Relaxed crystal structures

NaV2Te4 (C2/m), relaxed in PBEsol:
{"group": "C2/m", "cell": {"a": 16.742, "b": 3.379, "c": 6.345, "beta": 105.51}, "sites": [["Na", "2a", 0, 0, 0], ["V", "4i", 0.2547, 0, 0.321], ["Te", "4i", 0.1268, 0, 0.4877], ["Te", "4i", 0.3369, 0, -0.007]]}
